Relaxed structures: R-3m Ba2PCl(01-12) on Pn-3m SiC2N4(111)

2 cells of Ba2PCl(01-12) on 1 of SiC2N4(111), with [2-201] along [10-1]; the film is strained by +2.8% and +1.1% in the plane and −1.3% along its normal. The learned potential PET-MAD placed the film on the substrate, for up to three pairs of terminations. DFT then relaxed up to 6 Å on each side of the interface, with the rest of the substrate held and the rest of the film rigid, and the same atoms of each slab alone.

The interface (24 Ba, 20 C, 12 Cl, 40 N, 12 P and 10 Si atoms), relaxed in r2SCAN+rVV10:
118
Lattice="9.3895 0 0 -4.6948 8.1316 0 0 0 53.76" pbc="T T F"
N 8.855 0.623 7.452
C 9.133 0.301 8.573
N -1.082 3.932 8.638
C 7.15 3.517 8.73
N 6.016 3.112 8.764
N 1.472 5.182 8.828
C 2.371 4.34 8.93
Si -0.161 5.287 8.856
N -0.875 6.764 8.856
N 3.306 3.602 8.979
C -0.584 7.964 8.973
N 4.302 0.99 9.075
Si 4.575 2.593 9.54
N -4.641 8.079 9.74
N 4.727 2.706 11.178
Si -4.692 8.13 11.364
N 0.006 1.569 12.035
N -3.329 7.33 12.004
N 3.333 7.343 12.01
C 0 2.711 12.394
C 4.695 2.711 12.394
C -2.347 6.776 12.394
C 2.347 6.776 12.394
N 0 3.844 12.795
N -1.366 6.21 12.795
N 1.366 6.21 12.795
Si 0 5.421 13.353
N 4.695 2.711 13.596
N 0 5.421 15.026
Si 4.695 2.711 15.269
N 3.329 1.922 15.827
N 6.061 1.922 15.827
N 4.695 4.288 15.827
C 2.347 1.355 16.228
C 7.042 1.355 16.228
C 0 5.421 16.228
C 4.695 5.421 16.228
N 1.366 0.789 16.628
N 8.024 0.789 16.628
N 4.695 6.554 16.628
Si 0 0 17.186
N 0 5.421 17.43
N 0 0 18.859
Si 0 5.421 19.103
N -1.366 4.632 19.66
N 1.366 4.632 19.66
N 0 6.998 19.66
C 0 0 20.061
C 4.695 0 20.061
C -2.347 4.066 20.061
C 2.347 4.066 20.061
N 4.697 1.126 20.479
N 3.326 3.501 20.471
N 6.069 3.501 20.48
Si 4.691 2.712 21.036
N 9.356 0.02 21.27
N -2.502 6.856 22.386
C -1.473 6.26 22.631
N 4.779 2.661 22.718
Si -3.957 7.699 22.702
N -0.445 5.664 22.849
C 0.944 2.172 23.546
N 0.744 3.355 23.535
N 2.151 5.8 23.532
C 3.275 6.22 23.543
N 4.436 6.61 23.546
N 1.188 0.971 23.55
C 4.075 3.063 23.698
Si 0.699 5.009 24.047
Ba 4.476 0.364 24.601
Ba 6.612 4.061 24.603
N 3.636 3.312 24.772
P -0.019 5.424 26.007
P 6.927 1.413 26.079
Cl 2.476 1.057 26.842
Cl 5.008 5.445 26.842
Ba -0.064 2.588 27.794
Ba 2.414 6.882 27.793
Ba 4.944 2.556 28.253
Ba -1.972 6.55 28.366
Cl -4.481 7.994 29.919
P -2.009 3.848 29.96
Cl 2.529 3.945 29.954
P 0.353 7.939 29.96
Ba 7.169 1.286 31.77
Ba 0.127 5.352 31.77
Ba 2.82 1.036 31.857
Ba 5.167 5.102 31.857
Cl 0.283 2.527 33.683
P 4.976 2.526 33.682
P -2.067 6.591 33.682
Cl 2.631 6.593 33.683
Ba -2.26 4.02 35.506
Ba 0.087 8.086 35.506
Ba 2.78 3.769 35.593
Ba -4.262 7.835 35.593
P 2.588 1.193 37.417
Cl 7.285 1.195 37.419
Cl 0.243 5.261 37.419
P 4.935 5.259 37.417
Ba 4.742 2.688 39.241
Ba -2.3 6.754 39.241
Ba 0.393 2.437 39.328
Ba 2.74 6.503 39.328
Cl -2.144 3.929 41.155
P 2.548 3.927 41.153
P -4.494 7.993 41.153
Cl 0.203 7.995 41.155
Ba 2.478 1.256 42.86
Ba 4.825 5.322 42.86
Ba 7.453 1.091 43.208
Ba 0.411 5.156 43.208
Cl 4.895 2.573 44.673
Cl -2.147 6.639 44.673
P 0.417 2.441 44.976
P 2.765 6.507 44.976
Ba 2.672 3.856 46.364
Ba -4.37 7.921 46.364

The strained slab of R-3m Ba2PCl(01-12) alone (24 Ba, 12 Cl and 12 P atoms), relaxed in r2SCAN+rVV10:
48
Lattice="9.3895 0 0 -4.6948 8.1316 0 0 0 35.84" pbc="T T F"
Ba -2.217 3.984 7.121
Ba 0.13 8.05 7.121
P 7.102 1.314 8.464
P 0.06 5.38 8.464
Cl 2.669 1.163 8.887
Cl 5.017 5.229 8.886
Ba 0.11 2.64 10.237
Ba 2.458 6.707 10.238
Ba 5.083 2.478 10.637
Ba -1.958 6.542 10.636
P -1.984 3.85 12.327
Cl 2.597 3.909 12.284
P 0.363 7.916 12.327
Cl -4.447 7.974 12.281
Ba 7.193 1.272 14.143
Ba 0.151 5.337 14.143
Ba 2.844 1.021 14.23
Ba 5.191 5.087 14.23
Cl 0.307 2.513 16.056
P 4.999 2.511 16.055
P -2.043 6.577 16.055
Cl 2.654 6.578 16.056
Ba -2.237 4.005 17.879
Ba 0.111 8.071 17.879
Ba 2.804 3.755 17.966
Ba -4.239 7.821 17.966
P 2.612 1.179 19.791
Cl 7.309 1.181 19.792
Cl 0.267 5.246 19.792
P 4.959 5.245 19.791
Ba 4.765 2.673 21.614
Ba -2.277 6.739 21.614
Ba 0.416 2.422 21.701
Ba 2.764 6.488 21.701
Cl -2.12 3.914 23.528
P 2.572 3.912 23.526
P -4.47 7.978 23.526
Cl 0.227 7.98 23.528
Ba 2.502 1.241 25.233
Ba 4.849 5.307 25.233
Ba 7.477 1.076 25.581
Ba 0.435 5.142 25.581
Cl 4.919 2.558 27.046
Cl -2.124 6.624 27.046
P 0.441 2.426 27.349
P 2.788 6.492 27.349
Ba 2.696 3.841 28.737
Ba -4.346 7.907 28.737
